Relaxed crystal structures

Sn17Te7S24Cl20 (P1), no spin, relaxed in r2SCAN+rVV10:
{"group": "P1", "cell": {"a": 6.359, "b": 6.319, "c": 55.097, "alpha": 92.77, "beta": 92.48, "gamma": 120.07}, "sites": [["Sn", "1a", 0, 0, 0], ["Sn", "1a", 0.3319, 0.6659, 0], ["Sn", "1a", 0.666, 0.334, 0], ["S", "1a", 0.6454, -0.0218, 0.9733], ["S", "1a", -0.0215, 0.6451, 0.9733], ["S", "1a", 0.3117, 0.3114, 0.9733], ["S", "1a", 0.3541, 0.0217, 0.0267], ["S", "1a", 0.0195, 0.3547, 0.0267], ["S", "1a", 0.6866, 0.6889, 0.0267], ["Sn", "1a", 0.0842, 0.0902, 0.1088], ["Sn", "1a", 0.415, 0.7543, 0.1086], ["Sn", "1a", 0.7502, 0.4208, 0.1088], ["S", "1a", 0.7293, 0.0672, 0.0821], ["S", "1a", 0.0617, 0.7337, 0.0821], ["S", "1a", 0.3966, 0.3997, 0.082], ["S", "1a", 0.4372, 0.1106, 0.1356], ["S", "1a", 0.1052, 0.4442, 0.1357], ["S", "1a", 0.7688, 0.776, 0.1354], ["Te", "1a", 0.1269, 0.8782, 0.1938], ["Te", "1a", 0.7762, 0.0277, 0.1927], ["Te", "1a", 0.8119, 0.2235, 0.2385], ["Te", "1a", 1.1487, 0.7411, 0.2392], ["Te", "1a", 0.316, 0.7034, 0.3018], ["Te", "1a", 0.6571, 0.219, 0.3029], ["Te", "1a", 0.4766, 0.4423, 0.2731], ["Sn", "1a", 0.692, 0.0015, 0.3875], ["Sn", "1a", 0.0242, 0.6696, 0.3878], ["Sn", "1a", 0.3581, 0.3358, 0.3877], ["S", "1a", 0.3349, -0.0193, 0.361], ["S", "1a", 0.6722, 0.6478, 0.3607], ["S", "1a", 0.0056, 0.3138, 0.3608], ["S", "1a", 0.0445, 0.0244, 0.4145], ["S", "1a", 0.7121, 0.3563, 0.4143], ["S", "1a", 0.3791, 0.6908, 0.4143], ["Sn", "1a", 0.7752, 0.0905, 0.4965], ["Sn", "1a", 0.1086, 0.7572, 0.4966], ["Sn", "1a", 0.442, 0.424, 0.4966], ["S", "1a", 0.421, 0.0688, 0.4698], ["S", "1a", 0.7544, 0.7351, 0.4698], ["S", "1a", 0.0881, 0.4024, 0.4698], ["S", "1a", 0.1292, 0.1122, 0.5232], ["S", "1a", 0.7961, 0.4456, 0.5233], ["S", "1a", 0.4627, 0.7792, 0.5233], ["Sn", "1a", 0.8496, 0.171, 0.5944], ["Cl", "1a", 0.8811, 0.2053, 0.6363], ["Cl", "1a", 0.5003, 0.1628, 0.5801], ["Cl", "1a", 0.8351, 0.8155, 0.5803], ["Cl", "1a", 0.1819, 0.4994, 0.5802], ["Sn", "1a", 0.2469, 0.9055, 0.6762], ["Cl", "1a", 0.2154, 0.8729, 0.6343], ["Cl", "1a", 0.9141, 0.9105, 0.6902], ["Cl", "1a", 0.2626, 0.5769, 0.6903], ["Cl", "1a", 0.5966, 0.2613, 0.6904], ["Sn", "1a", 0.9816, 0.3043, 0.7601], ["Cl", "1a", 1.0132, 0.3353, 0.8022], ["Cl", "1a", 0.3117, 0.2953, 0.7461], ["Cl", "1a", 0.9706, 0.6385, 0.7472], ["Cl", "1a", 0.6305, 0.9495, 0.7463], ["Sn", "1a", 0.5356, 0.3626, 0.8318], ["Cl", "1a", 0.2288, 0.2466, 0.8579], ["Cl", "1a", 0.8839, 0.5194, 0.8577], ["Cl", "1a", 0.3791, 1.0139, 0.8054], ["Cl", "1a", 0.6517, 0.6716, 0.8058], ["Sn", "1a", 0.5883, -0.0775, 0.9033], ["Cl", "1a", 0.5539, -0.1137, 0.8613], ["Cl", "1a", -0.0579, -0.0663, 0.9162], ["Cl", "1a", 0.5992, 0.2764, 0.9171], ["Cl", "1a", 0.2556, 0.5911, 0.9169]]}

Sn17Te7S24Cl20 (P1), relaxed in r2SCAN+rVV10:
{"group": "P1", "cell": {"a": 6.359, "b": 6.319, "c": 55.099, "alpha": 92.77, "beta": 92.48, "gamma": 120.07}, "sites": [["Sn", "1a", 0, 0, 0], ["Sn", "1a", 0.3319, 0.6659, 0], ["Sn", "1a", 0.666, 0.334, 0], ["S", "1a", 0.6454, -0.0219, 0.9733], ["S", "1a", -0.0215, 0.645, 0.9733], ["S", "1a", 0.3117, 0.3114, 0.9733], ["S", "1a", 0.3541, 0.0218, 0.0267], ["S", "1a", 0.0195, 0.3548, 0.0267], ["S", "1a", 0.6867, 0.689, 0.0267], ["Sn", "1a", 0.0844, 0.0905, 0.1088], ["Sn", "1a", 0.4152, 0.7545, 0.1086], ["Sn", "1a", 0.7505, 0.421, 0.1088], ["S", "1a", 0.7295, 0.0673, 0.0821], ["S", "1a", 0.0619, 0.7338, 0.0821], ["S", "1a", 0.3968, 0.3998, 0.082], ["S", "1a", 0.4375, 0.1109, 0.1356], ["S", "1a", 0.1055, 0.4445, 0.1357], ["S", "1a", 0.7691, 0.7763, 0.1354], ["Te", "1a", 0.1274, 0.8784, 0.1938], ["Te", "1a", 0.7765, 0.0278, 0.1927], ["Te", "1a", 0.8123, 0.2238, 0.2385], ["Te", "1a", 0.149, 0.7413, 0.2392], ["Te", "1a", 0.3152, 0.7017, 0.3018], ["Te", "1a", 0.6563, 0.2173, 0.3029], ["Te", "1a", 0.4763, 0.4408, 0.2731], ["Sn", "1a", 0.691, -0.0004, 0.3875], ["Sn", "1a", 0.0232, 0.6677, 0.3878], ["Sn", "1a", 0.3572, 0.3339, 0.3877], ["S", "1a", 0.334, -0.0213, 0.361], ["S", "1a", 0.6712, 0.6458, 0.3607], ["S", "1a", 0.0046, 0.3119, 0.3608], ["S", "1a", 0.0436, 0.0226, 0.4145], ["S", "1a", 0.7113, 0.3544, 0.4143], ["S", "1a", 0.3782, 0.689, 0.4143], ["Sn", "1a", 0.7744, 0.0888, 0.4965], ["Sn", "1a", 0.1078, 0.7555, 0.4966], ["Sn", "1a", 0.4412, 0.4222, 0.4966], ["S", "1a", 0.4201, 0.0671, 0.4698], ["S", "1a", 0.7535, 0.7333, 0.4698], ["S", "1a", 0.0873, 0.4007, 0.4698], ["S", "1a", 0.1284, 0.1106, 0.5232], ["S", "1a", 0.7953, 0.4439, 0.5232], ["S", "1a", 0.462, 0.7775, 0.5232], ["Sn", "1a", 0.8489, 0.1696, 0.5944], ["Cl", "1a", 0.8805, 0.2039, 0.6363], ["Cl", "1a", 0.4996, 0.1613, 0.5801], ["Cl", "1a", 0.8344, 0.814, 0.5802], ["Cl", "1a", 0.1812, 0.4979, 0.5802], ["Sn", "1a", 0.2463, 0.9043, 0.6762], ["Cl", "1a", 0.2148, 0.8715, 0.6343], ["Cl", "1a", 0.9135, 0.9093, 0.6902], ["Cl", "1a", 0.262, 0.5757, 0.6903], ["Cl", "1a", 0.5959, 0.2601, 0.6904], ["Sn", "1a", 0.9812, 0.3034, 0.7601], ["Cl", "1a", 0.0128, 0.3347, 0.8022], ["Cl", "1a", 0.3112, 0.2944, 0.7461], ["Cl", "1a", 0.9701, 0.6376, 0.7472], ["Cl", "1a", 0.63, 0.9486, 0.7463], ["Sn", "1a", 0.5354, 0.3621, 0.8318], ["Cl", "1a", 0.2287, 0.2463, 0.8579], ["Cl", "1a", 0.8837, 0.519, 0.8577], ["Cl", "1a", 0.3788, 0.0133, 0.8054], ["Cl", "1a", 0.6514, 0.671, 0.8058], ["Sn", "1a", 0.5882, -0.0777, 0.9033], ["Cl", "1a", 0.5538, -0.114, 0.8613], ["Cl", "1a", -0.058, -0.0665, 0.9162], ["Cl", "1a", 0.5991, 0.2762, 0.9171], ["Cl", "1a", 0.2555, 0.5909, 0.9169]]}

Sn17Te7S24Cl20 (P1), relaxed in r2SCAN+rVV10:
{"group": "P1", "cell": {"a": 6.345, "b": 6.317, "c": 55.954, "alpha": 90.13, "beta": 90.68, "gamma": 119.9}, "sites": [["Sn", "1a", 0, 0, 0], ["Sn", "1a", 0.3335, 0.6668, 0], ["Sn", "1a", 0.6667, 0.3335, 0], ["S", "1a", 0.6627, -0.0026, 0.9738], ["S", "1a", -0.004, 0.6642, 0.9738], ["S", "1a", 0.3296, 0.3309, 0.9738], ["S", "1a", 0.3374, 0.0027, 0.0262], ["S", "1a", 0.0041, 0.3361, 0.0262], ["S", "1a", 0.6707, 0.6694, 0.0262], ["Sn", "1a", 0.0162, 0.0108, 0.1067], ["Sn", "1a", 0.3496, 0.6774, 0.1067], ["Sn", "1a", 0.6829, 0.3441, 0.1067], ["S", "1a", 0.6789, 0.0082, 0.0805], ["S", "1a", 0.0123, 0.6748, 0.0805], ["S", "1a", 0.3456, 0.3415, 0.0805], ["S", "1a", 0.3535, 0.0134, 0.1329], ["S", "1a", 0.0202, 0.3467, 0.1329], ["S", "1a", 0.6869, 0.6801, 0.1329], ["Sn", "1a", 0.0323, 0.0216, 0.2135], ["Sn", "1a", 0.3656, 0.6883, 0.2134], ["Sn", "1a", 0.699, 0.355, 0.2134], ["S", "1a", 0.695, 0.019, 0.1872], ["S", "1a", 0.0284, 0.6858, 0.1872], ["S", "1a", 0.3616, 0.3523, 0.1872], ["S", "1a", 0.3697, 0.0243, 0.2397], ["S", "1a", 0.0362, 0.3576, 0.2396], ["S", "1a", 0.703, 0.6909, 0.2397], ["Sn", "1a", 0.0471, 0.0324, 0.3203], ["Sn", "1a", 0.3827, 0.6985, 0.3202], ["Sn", "1a", 0.716, 0.3677, 0.3201], ["S", "1a", 0.7117, 0.03, 0.294], ["S", "1a", 0.0458, 0.6978, 0.2941], ["S", "1a", 0.3765, 0.3624, 0.2939], ["S", "1a", 0.3867, 0.0371, 0.3463], ["S", "1a", 0.053, 0.3691, 0.3466], ["S", "1a", 0.7185, 0.7011, 0.3466], ["Te", "1a", 0.136, 0.7294, 0.4031], ["Te", "1a", 0.6354, 0.0781, 0.4026], ["Te", "1a", 0.8149, 0.0863, 0.4466], ["Te", "1a", 0.9685, 0.7364, 0.4468], ["Te", "1a", 0.3992, 0.4145, 0.4862], ["Te", "1a", 0.2326, 0.661, 0.5143], ["Te", "1a", 0.5752, 0.1739, 0.5142], ["Sn", "1a", 0.9264, 0.9429, 0.5776], ["Cl", "1a", 0.9059, 0.9174, 0.5364], ["Cl", "1a", 0.2732, 0.9474, 0.5903], ["Cl", "1a", 0.93, 0.2926, 0.5894], ["Cl", "1a", 0.5874, 0.6051, 0.5919], ["Sn", "1a", 0.6128, 0.6306, 0.6601], ["Cl", "1a", 0.6189, 0.6359, 0.7011], ["Cl", "1a", 0.9537, 0.6331, 0.6462], ["Cl", "1a", 0.6094, 0.9705, 0.646], ["Cl", "1a", 0.2708, 0.2856, 0.6465], ["Sn", "1a", 0.9593, 0.3076, 0.7407], ["Cl", "1a", 0.9534, 0.3032, 0.6996], ["Cl", "1a", 0.3021, 0.3082, 0.7544], ["Cl", "1a", 0.9622, 0.6521, 0.7544], ["Cl", "1a", 0.6196, 0.9679, 0.7544], ["Sn", "1a", 0.3045, 0.9845, 0.8237], ["Cl", "1a", 0.3106, 0.9891, 0.8647], ["Cl", "1a", 0.9621, 0.9842, 0.8098], ["Cl", "1a", 0.3012, 0.6401, 0.8098], ["Cl", "1a", 0.6438, 0.3235, 0.8098], ["Sn", "1a", 0.6519, 0.6599, 0.9041], ["Cl", "1a", 0.6458, 0.6569, 0.863], ["Cl", "1a", 0.3113, 0.658, 0.9179], ["Cl", "1a", 0.6572, 0.3201, 0.9178], ["Cl", "1a", -0.0064, 0.0041, 0.9179]]}
